Relaxed point defects in Bi4ITa3O16 (P1)

Each is one defect in a periodic cell, named by the atoms that it adds and removes. Nearby atoms may have rearranged, and its site needn't be the most stable one. Unless it was free, the lattice is the bulk crystal's, which may come from another functional.

O in place of one Bi atom (Bi15I4O65Ta12, charge -3), loosely relaxed in r2SCAN+rVV10:
96
Lattice="-11.3306 0.1184 0.1006 5.5769 -0.113 9.8844 -0.1218 11.8237 -0.063" pbc="T T T"
O -2.236 2.256 0.03
O -5.34 7.262 0.241
O -5.504 1.93 0.28
O -10.958 2.127 0.49
O -10.995 7.33 0.542
O -3.523 5.173 0.742
O -9.165 5.203 0.763
Bi -7.194 6.016 1.123
Bi -1.607 0.099 1.24
Bi -1.53 6.141 1.196
Ta -5.035 8.959 1.164
Bi -7.032 0.125 1.342
Ta -10.621 9.169 1.306
I -3.626 3.062 1.42
O 0.336 11.05 1.383
I -9.382 2.84 1.471
O -5.234 10.802 1.907
O -3.466 1.282 2.136
O -8.967 1.222 2.157
O -0.981 8.462 2.282
O -2.166 3.672 2.413
O -6.512 8.295 2.374
O -3.748 8.302 2.413
O -7.65 3.639 2.526
O -9.359 8.206 2.517
O 0.791 10.446 2.646
O -0.838 1.224 2.793
O 0.902 3.342 2.85
O -7.901 10.654 2.778
O -4.782 3.612 2.878
O -2.518 10.782 2.884
O -6.21 1.173 3.038
Ta -7.855 9.029 3.61
Ta -2.211 8.973 3.628
Bi -4.462 11.837 3.636
Bi 1.464 5.873 3.817
Bi -4.382 5.958 3.806
Ta -0.774 2.738 3.855
Ta -6.494 2.94 3.898
O -2.422 7.118 4.363
O -0.569 4.648 4.467
O -7.972 7.062 4.458
O -6.182 4.718 4.71
O -2.552 2.277 4.759
O 2.053 9.353 4.907
O -0.929 9.522 4.932
O -3.746 9.583 4.901
O -6.517 9.671 4.907
O -7.809 2.362 5.115
O 0.333 7.119 5.138
O -5.147 2.018 5.188
O 0.051 1.862 5.255
O -5.277 7.176 5.34
O -3.395 4.923 5.361
O 2.194 4.971 5.663
Bi -1.516 5.893 5.929
Ta 0.674 8.822 6.043
Bi -7.138 6.073 6.146
Ta -5.07 8.954 6.131
Bi -1.362 11.771 6.08
I -3.597 2.846 6.219
Bi -7.07 0.077 6.375
I 2.029 2.902 6.426
O -3.322 1.083 6.888
O 0.386 10.629 6.876
O -5.35 10.736 7.005
O 2.33 1.133 7.101
O -1.896 3.426 7.135
O -6.728 8.319 7.246
O -0.978 8.221 7.28
O 3.536 3.502 7.401
O 1.792 8.08 7.404
O -3.852 8.311 7.471
O 3.1 10.626 7.726
O -2.491 10.679 7.745
O -0.496 1.018 7.836
O 0.945 3.408 7.895
O -6.215 1.205 8.003
O -4.885 3.632 8.11
Ta 3.414 8.836 8.532
Ta -2.209 8.872 8.55
Bi 1.185 11.707 8.549
Bi -4.261 11.769 8.553
Ta -0.935 2.719 8.814
Ta 4.888 2.814 8.827
Bi 1.282 5.873 8.805
Bi -4.489 5.961 8.977
O 3.2 7.013 9.344
O -2.475 7.103 9.408
O -2.543 2.057 9.517
O -0.736 4.571 9.509
O 4.904 4.633 9.675
O 4.773 9.39 9.67
O 1.899 9.489 9.781
O -0.919 9.619 9.786
O -3.719 9.596 9.893

O in place of one Bi atom (Bi15I4O65Ta12, charge -5), loosely relaxed in r2SCAN+rVV10:
96
Lattice="-11.3306 0.1184 0.1006 5.5769 -0.113 9.8844 -0.1218 11.8237 -0.063" pbc="T T T"
O -2.241 2.287 0.024
O -9.281 9.555 0.043
O -5.487 1.764 0.186
O -5.322 7.203 0.278
O -11.081 7.336 0.439
O -11.012 2.051 0.566
O -3.519 5.106 0.633
O -9.235 5.243 0.863
Bi -7.19 5.972 1.072
Bi -1.567 6.082 1.151
Ta -5.042 8.929 1.162
I -3.645 2.974 1.303
Ta -10.643 9.098 1.268
Bi -7.234 11.877 1.299
Bi -1.226 0.008 1.372
I -9.402 2.832 1.397
O 0.345 10.689 1.888
O -5.305 10.738 1.957
O -9.026 1.224 2.126
O -3.435 1.248 2.08
O -2.207 3.654 2.307
O -6.627 8.248 2.314
O -1.016 8.359 2.301
O -7.731 3.58 2.525
O -3.799 8.274 2.468
O -9.529 8.221 2.617
O 0.856 3.42 2.698
O -4.841 3.606 2.771
O -8.099 10.627 2.796
O -2.496 10.757 2.871
O -6.259 1.133 3.019
O -0.744 1.195 3.037
Ta -7.874 8.98 3.614
Ta -2.198 8.962 3.638
Bi -4.429 11.832 3.615
Ta -0.838 2.949 3.739
Bi 1.413 5.886 3.744
Ta -6.463 2.938 3.832
Bi -4.377 5.963 3.826
O -0.714 4.886 4.199
O -8.021 7.027 4.432
O -2.476 7.172 4.48
O -2.561 2.425 4.668
O -6.207 4.725 4.663
O -0.82 9.517 4.842
O -6.515 9.585 4.807
O -3.751 9.594 4.869
O -5.039 2.082 5.041
O 2.11 9.3 5.013
O 1.583 0.239 5.076
O -7.662 2.318 5.165
O 0.373 7.062 5.189
O -0.02 2.451 5.304
O -5.334 7.158 5.31
O -3.433 4.939 5.414
Bi -0.425 0.156 5.598
O 2.151 4.854 5.604
Bi -1.517 5.92 5.948
Bi -7.949 11.85 5.894
Bi -7.129 6.095 6.115
Ta 0.659 8.781 6.109
Ta -5.054 8.999 6.133
I -3.598 2.806 6.168
I 2.095 2.944 6.474
O -3.281 1.034 6.707
O -5.33 10.679 6.943
O 0.366 10.493 7.006
O -1.902 3.404 7.134
O -1.004 8.119 7.223
O -6.732 8.31 7.243
O 2.508 1.235 7.415
O 3.598 3.63 7.409
O -3.844 8.233 7.409
O 1.793 8.031 7.455
O -0.297 1.076 7.625
O 3.013 10.569 7.692
O -2.529 10.608 7.805
O -6.14 1.267 7.908
O 0.993 3.499 7.884
O -4.788 3.576 8.29
Bi -4.151 0.012 8.408
Ta -2.237 8.884 8.504
Ta 3.422 8.866 8.513
Bi 1.148 11.708 8.627
Ta -0.927 2.631 8.71
Ta 4.893 2.709 8.767
Bi 1.295 5.904 8.753
Bi -4.516 5.865 8.976
O 3.185 7.012 9.321
O -2.486 1.896 9.438
O -2.451 7.016 9.362
O -0.766 4.43 9.52
O 4.929 4.629 9.67
O 4.748 9.48 9.694
O 1.904 9.428 9.835
O -0.908 9.546 9.77

O in place of one Bi atom (Bi15I4O65Ta12, charge +2, atomic moments summing to 0.9 μB), loosely relaxed in r2SCAN+rVV10:
96
Lattice="-11.3306 0.1184 0.1006 5.5769 -0.113 9.8844 -0.1218 11.8237 -0.063" pbc="T T T"
O -0.868 9.636 -0.023
O -10.841 2.174 0.343
O -10.963 7.31 0.344
O -5.399 7.279 0.293
O -5.545 1.894 0.392
O -8.01 6.504 0.606
O -3.49 5.068 0.798
O -8.976 5.67 0.804
Bi -1.469 5.972 1.104
Ta -4.999 8.863 1.174
Ta -10.644 9.04 1.214
Bi -1.467 11.776 1.258
Bi -6.861 0.079 1.421
I -9.339 2.956 1.354
I -3.618 2.995 1.456
O -9.078 1.257 2.024
O 0.408 10.696 1.969
O -5.206 10.768 1.989
O -3.306 1.194 2.086
O -2.046 3.526 2.331
O -0.901 8.221 2.35
O -7.652 3.405 2.399
O -3.756 8.151 2.432
O -9.448 8.362 2.544
O -6.54 8.502 2.488
O 0.864 3.355 2.826
O -2.48 10.611 2.784
O -4.706 3.56 2.856
O -0.62 1.066 3
O -8.119 10.83 2.976
O -6.041 1.142 3.132
Ta -2.176 8.838 3.608
Bi 1.364 11.708 3.588
Bi -4.283 11.802 3.608
Ta -7.894 8.959 3.657
Ta -6.536 2.917 3.848
Bi 1.312 5.863 3.793
Bi -4.494 5.962 3.796
Ta -0.769 2.793 3.868
O -2.52 7.014 4.447
O -0.628 4.676 4.491
O -6.377 4.765 4.547
O -8.172 7.198 4.539
O -2.5 2.391 4.831
O -3.797 9.504 4.839
O 1.825 9.615 4.795
O -7.83 2.134 4.924
O -0.974 9.533 4.909
O -6.697 9.556 5.117
O 0.271 7.111 5.215
O 0.144 1.958 5.304
O -5.061 2.369 5.312
O -5.351 7.128 5.382
O -3.578 4.764 5.542
O 2.096 4.92 5.527
Bi -1.5 5.963 6.008
Bi -7.318 5.981 6.089
Ta 0.645 8.841 6.092
Ta -5.078 8.942 6.094
Bi -1.288 0.023 6.216
I -3.608 2.995 6.28
Bi -7.176 11.771 6.311
I 1.991 2.796 6.39
O -3.354 1.205 6.918
O 0.338 10.621 6.919
O 2.303 1.029 7.004
O -5.292 10.696 6.993
O -2.059 3.502 7.225
O 3.602 3.441 7.252
O -0.944 8.224 7.325
O 1.969 8.196 7.283
O -3.781 8.193 7.424
O -6.472 8.155 7.572
O -4.714 3.569 7.673
O -2.515 10.678 7.695
O 3.176 10.599 7.799
O -0.54 1.005 7.915
O -6.101 1.18 7.899
O 0.954 3.283 7.853
Bi -4.741 6.374 8.406
Ta -2.181 9.021 8.543
Bi -4.251 0.112 8.58
Ta 3.435 8.757 8.609
Bi 1.261 11.646 8.569
Ta 4.804 2.772 8.731
Ta -0.914 2.698 8.917
Bi 1.07 5.731 8.959
O -2.563 6.912 9.14
O 5.007 4.578 9.423
O -0.599 4.444 9.498
O 3.182 7.03 9.458
O -2.61 2.143 9.687
O 3.397 2.058 9.658
O 1.881 9.481 9.79
O -0.944 9.643 9.838
O -3.72 9.452 9.854

O in place of one Bi atom (Bi15I4O65Ta12, charge +4, atomic moments summing to 0.9 μB), loosely relaxed in r2SCAN+rVV10:
96
Lattice="-11.3306 0.1184 0.1006 5.5769 -0.113 9.8844 -0.1218 11.8237 -0.063" pbc="T T T"
O -9.299 9.551 0.043
O -0.866 9.676 0.016
O -6.551 9.755 0.028
O -10.842 2.164 0.275
O -5.382 7.295 0.299
O -5.348 1.99 0.358
O -11.003 7.317 0.363
O -8.023 6.448 0.64
O -3.511 5.067 0.71
O -9.055 5.666 0.785
Bi -1.525 5.902 1.088
Ta -5.003 8.867 1.192
I -3.786 2.886 1.323
I -9.379 2.957 1.299
Ta -10.664 9.017 1.259
Bi -1.455 11.747 1.365
Bi -7.037 11.831 1.401
O -9.12 1.282 2.029
O -3.393 1.194 2.099
O 0.384 10.668 2.055
O -5.263 10.753 2.065
O -7.706 3.477 2.436
O -2.047 3.517 2.375
O -0.933 8.218 2.391
O -3.79 8.144 2.5
O -6.563 8.437 2.515
O 0.776 3.467 2.607
O -9.498 8.266 2.606
O -4.843 3.532 2.725
O -2.516 10.624 2.857
O -8.159 10.746 2.933
O -6.201 1.133 3.233
O -0.582 1.069 3.16
Bi 1.364 11.709 3.633
Ta -0.854 2.917 3.713
Bi 1.28 5.916 3.741
Ta -2.195 8.824 3.652
Ta -7.903 8.908 3.68
Bi -4.332 11.774 3.668
Ta -6.536 2.981 3.785
Bi -4.445 6.006 3.786
O -0.616 4.693 4.512
O -2.524 7.013 4.505
O -6.317 4.748 4.584
O -8.215 7.103 4.576
O 1.831 9.59 4.83
O -2.317 2.352 4.948
O -3.813 9.509 4.896
O -7.997 2.359 4.989
O -0.985 9.52 4.958
O 0.675 2.241 5.137
O -6.713 9.519 5.126
O -4.971 2.342 5.212
O 0.325 7.062 5.292
O 2.151 4.602 5.425
O -5.359 7.094 5.408
O -3.501 4.715 5.493
Bi -1.498 5.925 6.057
Bi -7.242 5.973 6.1
Ta 0.649 8.832 6.127
I 2.063 2.852 6.207
Ta -5.084 8.921 6.153
Bi -1.434 11.743 6.201
I -3.591 2.978 6.267
Bi -7.174 11.734 6.286
O 2.326 1.111 6.889
O 0.342 10.627 6.949
O -3.333 1.22 6.958
O -5.314 10.696 6.993
O 3.619 3.462 7.162
O -2.064 3.538 7.258
O -0.955 8.242 7.372
O 1.947 8.227 7.354
O -3.803 8.202 7.488
O 0.977 3.417 7.585
O -4.705 3.576 7.633
O -6.514 8.158 7.572
O -0.451 1.081 7.836
O -6.094 1.191 7.841
O 3.185 10.625 7.789
O -2.511 10.688 7.759
Bi -4.707 6.309 8.494
Bi 1.335 11.724 8.523
Bi -4.284 0.113 8.593
Ta -2.19 9.003 8.599
Ta 4.763 2.752 8.671
Ta 3.436 8.776 8.65
Ta -0.933 2.737 8.793
Bi 1.109 5.81 8.901
O -2.518 6.88 9.18
O -0.528 4.431 9.413
O 5.009 4.56 9.391
O 3.174 7.057 9.477
O 3.353 2.021 9.569
O -2.482 2.084 9.681
O 1.888 9.522 9.847

O in place of one Bi atom (Bi15I4O65Ta12, charge -2, atomic moments summing to 0.9 μB), loosely relaxed in r2SCAN+rVV10:
96
Lattice="-11.3306 0.1184 0.1006 5.5769 -0.113 9.8844 -0.1218 11.8237 -0.063" pbc="T T T"
O -5.335 7.279 0.241
O -10.984 7.418 0.21
O -5.422 1.83 0.326
O -10.939 2.167 0.493
O -3.438 5.103 0.758
O -9.412 5.538 1.021
Bi -1.45 6.047 1.036
Ta -5.003 8.874 1.125
Ta -10.628 9.078 1.171
Bi -1.273 0.019 1.309
Bi -6.878 0.081 1.296
I -9.375 2.946 1.415
I -3.675 2.956 1.475
O -8.378 5.989 1.735
O 0.419 10.724 1.931
O -5.2 10.793 1.907
O -9.053 1.215 2.007
O -3.281 1.21 2.087
O -2.036 3.523 2.331
O -0.921 8.316 2.255
O -7.643 3.368 2.424
O -3.739 8.238 2.394
O -6.552 8.529 2.386
O -9.459 8.409 2.507
O 0.95 3.38 2.833
O -2.476 10.699 2.768
O -8.133 10.832 2.874
O -6.071 1.126 2.999
O -0.486 1.08 3
O -4.647 3.439 3.034
Ta -2.169 8.899 3.567
Ta -7.835 9.016 3.636
Bi 1.405 11.749 3.587
Bi -4.333 11.779 3.592
Bi 1.393 5.943 3.683
Ta -0.881 2.802 3.835
Ta -6.574 2.79 3.928
Bi -4.417 5.9 3.898
O -2.412 7.097 4.381
O -0.656 4.612 4.529
O -8.12 7.251 4.497
O -8.089 1.99 4.72
O -6.29 4.643 4.666
O -2.337 2.131 4.759
O -3.752 9.558 4.83
O -0.907 9.615 4.808
O 1.906 9.627 4.783
O -6.591 9.735 4.935
O 0.31 7.167 5.139
O -5.431 7.225 5.234
O 0.333 2.011 5.296
O -5.486 1.921 5.402
O 2.157 4.981 5.406
O -3.533 5.131 5.682
Bi -1.507 5.968 5.995
Ta 0.665 8.84 6.025
Bi -7.289 5.982 6.091
Ta -5.075 8.944 6.09
Bi -1.496 11.733 6.187
I 1.866 2.767 6.272
Bi -6.949 0.12 6.353
I -3.718 2.915 6.42
O 0.333 10.633 6.876
O 2.274 1.083 6.984
O -3.376 1.151 7.015
O -5.282 10.744 6.952
O -0.967 8.29 7.193
O -2.087 3.469 7.306
O 3.707 3.468 7.289
O 1.904 8.209 7.292
O -6.632 8.364 7.337
O -3.864 8.228 7.391
O 0.858 3.325 7.728
O 3.132 10.642 7.745
O -2.566 10.651 7.712
O -0.534 1.009 7.855
O -4.711 3.451 7.918
O -6.182 1.126 8.105
Ta 3.438 8.839 8.539
Bi 1.257 11.617 8.543
Ta -2.159 8.847 8.566
Bi -4.338 11.771 8.598
Bi -4.264 6.162 8.721
Ta 4.738 2.801 8.76
Ta -0.93 2.668 8.877
Bi 1.099 5.71 8.933
O -2.44 7.098 9.216
O 3.204 7.061 9.36
O 5.07 4.569 9.52
O -0.528 4.373 9.554
O -2.526 2.016 9.667
O -0.889 9.658 9.749
O 3.274 2.166 9.753
O 1.885 9.524 9.757
O -3.722 9.582 9.829
O 4.737 9.618 9.764

O in place of one I atom (Bi16I3O65Ta12, charge +1), loosely relaxed in r2SCAN+rVV10:
96
Lattice="-11.3306 0.1184 0.1006 5.5769 -0.113 9.8844 -0.1218 11.8237 -0.063" pbc="T T T"
O -0.082 1.862 0.322
O -5.277 7.226 0.332
O -5.129 2.414 0.438
O -10.998 7.255 0.352
O -9.172 5.026 0.645
O -3.591 4.791 0.733
Bi -1.418 6.029 1.04
Ta -5.031 8.964 1.134
Bi -7.295 5.826 1.167
Ta -10.646 9.01 1.172
Bi -1.384 11.828 1.201
I -3.612 2.983 1.344
Bi -7.063 0.187 1.461
O -3.304 1.226 1.932
O 0.427 10.71 1.887
O -5.276 10.822 1.945
O -9.595 2.7 1.972
O -1.956 3.473 2.211
O -0.933 8.29 2.299
O -7.252 3.895 2.422
O -3.764 8.34 2.437
O -6.587 8.448 2.398
O -8.896 1.495 2.542
O -9.44 8.316 2.477
O -2.45 10.749 2.834
O 1.041 3.329 2.851
O -4.527 3.46 2.907
O -8.2 10.799 2.919
O -0.456 1.065 2.991
O -6.158 1.222 3.094
Ta -2.183 8.93 3.581
Bi 1.255 11.731 3.608
Bi -4.289 11.818 3.551
Bi 1.341 5.792 3.704
Ta -7.871 8.964 3.662
Ta -0.831 2.824 3.755
Ta -6.538 3.014 3.816
Bi -4.326 5.976 3.887
O -0.646 4.7 4.329
O -8.117 7.079 4.462
O -2.426 7.17 4.453
O -2.217 2.134 4.766
O -6.084 4.674 4.783
O 1.916 9.468 4.846
O -3.787 9.644 4.844
O -8.085 2.513 4.943
O -0.91 9.597 4.889
O -6.638 9.66 4.956
O 0.581 2.279 5.241
O 0.374 7.074 5.15
O -5.409 7.222 5.266
O -5.32 2.017 5.38
O 2.091 4.697 5.5
O -3.478 5.104 5.594
Bi -1.518 5.893 5.993
Ta 0.621 8.783 6.05
Bi -7.138 6.099 6.111
Ta -5.032 8.966 6.117
Bi -7.144 11.835 6.222
I -3.855 2.829 6.321
I 2.043 2.923 6.252
Bi -1.459 11.731 6.289
O 2.281 1.149 6.859
O -3.413 1.132 6.998
O 0.352 10.592 6.959
O -5.36 10.719 6.992
O 3.536 3.481 7.22
O -0.992 8.196 7.251
O -6.685 8.264 7.331
O -2.061 3.507 7.364
O 1.824 8.078 7.374
O -3.808 8.302 7.366
O 0.898 3.496 7.585
O 3.12 10.571 7.654
O -4.857 3.381 7.848
O -2.552 10.706 7.809
O -0.401 1.094 7.916
O -6.335 1.12 7.953
Ta 3.39 8.795 8.521
Bi 1.327 11.708 8.49
Ta -2.214 8.813 8.578
Bi -4.363 11.774 8.604
Ta 4.777 2.685 8.834
Ta -1.005 2.788 8.762
Bi 1.18 5.821 8.807
Bi -4.365 5.805 8.852
O 4.957 4.587 9.404
O 3.121 6.979 9.41
O -2.517 7.102 9.367
O -0.696 4.659 9.453
O -2.276 1.924 9.708
O 2.949 2.4 9.669
O 1.853 9.526 9.742
O 4.687 9.479 9.766
O -3.818 9.576 9.797
O -0.965 9.577 9.811

O in place of one I atom (Bi16I3O65Ta12, charge -1), loosely relaxed in r2SCAN+rVV10:
96
Lattice="-11.3306 0.1184 0.1006 5.5769 -0.113 9.8844 -0.1218 11.8237 -0.063" pbc="T T T"
O -0.925 9.627 -0.009
O -6.555 9.739 0.043
O -5.326 7.217 0.324
O -10.87 1.741 0.413
O -5.456 1.956 0.354
O -10.986 7.3 0.36
O -9.17 4.991 0.644
O -3.453 5.048 0.658
Bi -1.445 5.972 1.061
Bi -7.294 5.645 1.227
Ta -5.023 8.906 1.161
Ta -10.645 9.033 1.206
Bi -1.265 0.032 1.342
Bi -6.861 0.155 1.385
O -9.913 2.218 1.373
I -3.596 2.963 1.427
O -9.16 1.084 1.799
O -5.189 10.766 2.009
O -3.259 1.22 2.115
O 0.337 10.641 2.052
O -1.946 3.547 2.248
O -7.284 3.62 2.23
O -3.747 8.224 2.434
O -0.918 8.22 2.402
O -9.396 8.394 2.468
O -6.539 8.415 2.461
O -2.456 10.671 2.848
O -4.575 3.577 2.872
O -8.117 10.849 2.898
O -0.542 1.149 3.057
O -6.016 1.174 3.103
O 0.838 3.673 3.153
Bi 1.529 -0.005 3.575
Ta -2.202 8.883 3.621
Bi -4.277 11.766 3.646
Ta -7.858 8.989 3.668
Ta -6.55 2.968 3.773
Ta -0.721 2.97 3.773
Bi 1.163 5.847 3.831
Bi -4.47 5.989 3.868
O -2.588 7.107 4.545
O -8.153 7.235 4.509
O -8.004 2.192 4.641
O -6.377 4.818 4.555
O -0.823 4.817 4.607
O -2.487 2.485 4.838
O -3.819 9.601 4.821
O 1.849 9.564 4.791
O -0.999 9.557 4.969
O -6.649 9.691 5.004
O -5.097 2.437 5.306
O 0.174 7.143 5.314
O -5.398 7.205 5.328
O 0.254 2.138 5.371
O -3.633 4.805 5.627
O 2.027 5.043 5.577
Bi -7.304 6.048 6.094
Bi -1.614 6.05 6.135
Ta 0.653 8.847 6.094
Ta -5.027 8.958 6.172
Bi -1.452 11.685 6.193
I 1.841 2.821 6.261
I -3.596 2.981 6.256
Bi -7.082 11.779 6.292
O -3.367 1.192 6.821
O 2.276 1.088 6.914
O 0.371 10.63 6.937
O -5.266 10.743 6.95
O -2.057 3.533 7.218
O 3.744 3.518 7.254
O 1.926 8.159 7.316
O -3.734 8.288 7.372
O -0.905 8.284 7.404
O -6.599 8.372 7.412
O -4.646 3.477 7.737
O 3.168 10.637 7.748
O -0.409 1.061 7.794
O 0.897 3.383 7.77
O -2.446 10.693 7.782
O -6.082 1.171 7.927
Bi 1.32 11.723 8.519
Ta 4.772 2.777 8.617
Ta 3.437 8.803 8.58
Bi -4.083 0.154 8.667
Ta -2.214 8.851 8.657
Ta -0.967 2.613 8.84
Bi 1.198 5.811 8.838
Bi -4.338 5.866 8.886
O -2.493 1.799 9.375
O 3.194 7.001 9.356
O -2.483 7.097 9.417
O -0.689 4.529 9.474
O 5.089 4.501 9.515
O 3.397 2.029 9.618
O 1.834 9.489 9.752
O -3.815 9.596 9.839

O in place of one I atom (Bi16I3O65Ta12, charge -3), loosely relaxed in r2SCAN+rVV10:
96
Lattice="-11.3306 0.1184 0.1006 5.5769 -0.113 9.8844 -0.1218 11.8237 -0.063" pbc="T T T"
O -6.582 9.721 0.015
O -5.403 1.896 0.34
O -5.341 7.244 0.298
O -11.036 7.299 0.415
O -10.879 1.691 0.487
O -3.508 5.114 0.706
O -9.201 5.029 0.775
Bi -1.549 6.055 1.149
Ta -5.028 8.94 1.124
Bi -7.285 5.683 1.241
Ta -10.651 9.033 1.192
Bi -1.273 0.092 1.333
Bi -6.854 0.207 1.257
O -9.886 2.205 1.38
I -3.615 2.948 1.411
O -9.102 1.096 1.815
O -5.173 10.806 1.913
O 0.37 10.677 2.003
O -3.267 1.237 2.143
O -1.978 3.578 2.296
O -7.282 3.682 2.255
O -3.698 8.321 2.351
O -0.891 8.325 2.403
O -9.369 8.404 2.43
O -6.505 8.451 2.458
O -4.581 3.537 2.923
O -8.103 10.844 2.868
O -2.452 10.758 2.9
O -6.083 1.171 3.009
O -0.507 1.171 3.049
O 0.836 3.692 3.118
Bi 1.557 -0.019 3.562
Ta -2.199 8.943 3.616
Ta -7.849 9.016 3.649
Bi -4.342 11.785 3.622
Ta -6.556 2.94 3.768
Ta -0.715 2.989 3.751
Bi 1.159 5.861 3.809
Bi -4.47 5.986 3.841
O -2.559 7.173 4.449
O -8.135 7.22 4.454
O -8.039 2.183 4.622
O -6.324 4.745 4.638
O -0.82 4.81 4.602
O -2.463 2.345 4.807
O 1.851 9.55 4.767
O -3.838 9.616 4.805
O -0.992 9.578 4.981
O -6.653 9.715 4.996
O -5.195 2.139 5.235
O -5.439 7.238 5.278
O 0.174 7.156 5.27
O 0.296 2.177 5.372
O -3.599 5.017 5.496
O 2.033 5.043 5.546
Bi -1.721 6.011 6.094
Bi -7.3 6.064 6.073
Ta 0.653 8.823 6.081
I -3.636 2.838 6.189
Ta -5.037 8.95 6.156
Bi -1.432 11.664 6.197
I 1.874 2.829 6.275
Bi -7.048 11.84 6.299
O -3.36 1.056 6.811
O 2.303 1.086 6.906
O 0.4 10.613 6.941
O -5.279 10.721 6.982
O -1.852 3.519 7.253
O 3.776 3.522 7.306
O 1.951 8.122 7.273
O -3.713 8.269 7.311
O -6.594 8.346 7.395
O -0.883 8.278 7.401
O 3.173 10.622 7.696
O -0.377 1.044 7.792
O 0.978 3.353 7.826
O -2.439 10.665 7.779
O -6.148 1.139 8.022
O -4.754 3.459 8.212
Bi 1.329 11.734 8.519
Ta -2.225 8.789 8.637
Ta 3.437 8.823 8.55
Bi -4.077 0.096 8.676
Ta 4.818 2.813 8.682
Ta -0.976 2.654 8.767
Bi 1.194 5.817 8.847
Bi -4.453 5.716 8.966
O -2.448 1.763 9.372
O -2.491 7.048 9.385
O 3.165 7.035 9.363
O -0.647 4.506 9.556
O 4.944 4.566 9.669
O 1.816 9.504 9.679
O 3.413 2.035 9.814
O 4.658 9.525 9.835
O -3.831 9.572 9.786

O in place of one I atom (Bi16I3O65Ta12, charge -5), loosely relaxed in r2SCAN+rVV10:
96
Lattice="-11.3306 0.1184 0.1006 5.5769 -0.113 9.8844 -0.1218 11.8237 -0.063" pbc="T T T"
O -0.946 9.519 -0.026
O -6.584 9.626 0.134
O -11.195 1.863 0.3
O -5.336 7.215 0.315
O -5.275 2.285 0.424
O -11.019 7.242 0.367
O -9.214 4.98 0.584
O -3.548 5.052 0.569
Bi -1.538 5.841 1.034
Bi -7.37 5.821 1.16
Ta -4.985 8.884 1.201
Ta -10.663 8.98 1.209
Bi -6.963 11.846 1.246
Bi -1.446 11.773 1.185
I -3.706 2.891 1.337
O -8.909 0.75 1.393
O -3.405 1.104 1.936
O 0.334 10.643 1.918
O -5.185 10.633 2.127
O -1.703 3.587 2.282
O -7.328 3.747 2.267
O -3.693 8.158 2.432
O -0.872 8.222 2.416
O -9.406 8.288 2.48
O -6.5 8.26 2.489
O 0.962 2.659 2.665
O -2.514 10.623 2.757
O -7.987 10.686 2.78
O -4.583 3.468 2.877
O -0.692 0.91 3.006
O -6.1 1.141 3.026
Bi 1.531 0.354 3.183
Ta -2.148 8.902 3.623
Ta -7.831 8.976 3.625
Bi -4.241 11.79 3.643
Ta -6.55 2.955 3.706
Ta -0.761 2.851 3.823
O 1.229 3.589 3.75
Bi 1.241 5.972 3.89
Bi -4.361 6.071 3.922
O -8.12 7.117 4.471
O -2.473 7.18 4.522
O -2.437 2.162 4.614
O -0.817 4.718 4.634
O -7.964 2.23 4.7
O -6.244 4.693 4.664
O 1.948 9.483 4.815
O -3.775 9.624 4.81
O -0.933 9.655 4.909
O -6.629 9.657 4.953
O 0.109 1.8 5.329
O -5.233 2.087 5.253
O 0.222 7.207 5.288
O -5.436 7.292 5.251
O 2.058 5.112 5.697
O -3.641 5.237 5.726
Bi -7.203 6.014 6.097
Ta 0.636 8.941 6.058
I -3.795 2.848 6.189
Bi -1.645 5.926 6.161
Ta -5.026 9.036 6.156
Bi -7.117 11.783 6.19
Bi -1.217 0.098 6.262
I 1.981 2.904 6.29
O 2.319 1.109 6.876
O -3.354 1.192 6.91
O 0.445 10.739 6.898
O -5.314 10.76 6.898
O 3.573 3.476 7.141
O -1.796 3.645 7.204
O 1.855 8.2 7.35
O -6.619 8.352 7.372
O -3.739 8.354 7.361
O -0.927 8.413 7.378
O -6.195 1.21 7.731
O 3.197 10.635 7.741
O -4.821 3.412 7.775
O 0.982 3.437 7.808
O -0.357 1.132 7.96
O -2.391 10.826 8.017
Ta 3.409 8.792 8.531
Bi 1.545 0.023 8.58
Ta -2.24 8.95 8.62
Ta -0.96 2.868 8.694
Ta 4.773 2.576 8.752
Bi -4.429 5.835 8.838
Bi 1.189 5.902 8.758
Bi -3.974 0.426 9.035
O -2.466 2.043 9.34
O 3.168 6.971 9.288
O -2.532 7.094 9.348
O 3.115 1.908 9.4
O 4.909 4.502 9.384
O -0.692 4.658 9.507
O 1.853 9.47 9.793
O -3.835 9.548 9.866
